Relaxed structures: R3m GeTe(11-20) on Fd-3m C(110)

1 cell of GeTe(11-20) on 3 of C(110), with [1-10-1] along [1-1-2]; the film is strained by +4.4% and −0.7% in the plane and −0.6% along its normal. The learned potential PET-MAD placed the film on the substrate, for up to three pairs of terminations. DFT then relaxed up to 6 Å on each side of the interface, with the rest of the substrate held and the rest of the film rigid, and the same atoms of each slab alone.

The strained slab of R3m GeTe(11-20) alone (11 Ge and 11 Te atoms), relaxed in r2SCAN+rVV10:
22
Lattice="2.5165 3.5588 0 -5.0329 3.5588 0 0 0 34.56" pbc="T T F"
Te 1.281 2.362 6.884
Ge -0.902 3.883 7.093
Ge 0.278 0.54 8.747
Te -2.481 2.292 8.887
Te 1.317 2.37 11.052
Ge -0.792 4.089 11.165
Ge 0.434 0.707 13.125
Te -2.419 2.355 13.127
Te 1.356 2.355 15.203
Ge -0.825 4.265 15.201
Ge 0.434 0.707 17.278
Te -2.419 2.355 17.28
Te 1.356 2.355 19.356
Ge -0.825 4.265 19.354
Ge 0.434 0.707 21.43
Te -2.419 2.355 21.432
Ge -0.794 4.098 23.403
Te 1.33 2.372 23.488
Te -2.475 2.308 25.698
Ge 0.262 0.545 25.862
Ge -0.922 3.924 27.492
Te 1.292 2.36 27.719
